Relaxed structures from a DFT study of gaseous AlMe2(AsH3); name: (arsine)dimethylaluminium

They can include metastable forms and fragments. An ion may have rearranged or come apart. Learned potentials proposed many of the starting structures.

The neutral form of AlMe2(AsH3) (1 Al, 1 As, 2 C and 9 H atoms, doublet), relaxed in ωB97X-D3(BJ):
13
pbc="F F F"
Al 0.485 -0.556 -0.606
C 1.456 -0.921 1.077
H 1.447 -0.043 1.748
H 1.05 -1.78 1.637
H 2.516 -1.151 0.867
C 0.714 1.204 -1.477
H 1.679 1.246 -2.01
H 0.722 2.024 -0.736
H -0.07 1.428 -2.22
As -1.952 -0.333 0.293
H -2.998 -0.176 -0.779
H -2.495 -1.588 0.922
H -2.554 0.648 1.283

The cation of AlMe2(AsH3) (1 Al, 1 As, 2 C and 9 H atoms, charge +1, singlet), relaxed in ωB97X-D3(BJ):
13
pbc="F F F"
Al 0.469 0.181 -0.159
C 1.286 0.996 1.371
H 2.298 1.364 1.141
H 1.368 0.281 2.208
H 0.689 1.85 1.734
C 0.711 -0.247 -2.011
H 0.629 -1.334 -2.182
H 1.698 0.079 -2.377
H -0.059 0.237 -2.636
As -1.833 -0.679 0.572
H -1.803 -1.892 1.45
H -2.791 -1.096 -0.5
H -2.661 0.262 1.391

The anion of AlMe2(AsH3) (1 Al, 1 As, 2 C and 9 H atoms, charge -1, singlet), relaxed in ωB97X-D3(BJ):
13
pbc="F F F"
Al 0.385 -0.77 -0.761
C 1.465 -0.836 0.978
H 1.45 0.115 1.547
H 1.163 -1.652 1.661
H 2.523 -1.029 0.707
C 0.804 1.128 -1.405
H 1.809 1.107 -1.875
H 0.849 1.874 -0.587
H 0.105 1.503 -2.176
As -2.033 -0.25 0.375
H -3.045 -0.201 -0.748
H -2.512 -1.57 0.939
H -2.964 0.581 1.345
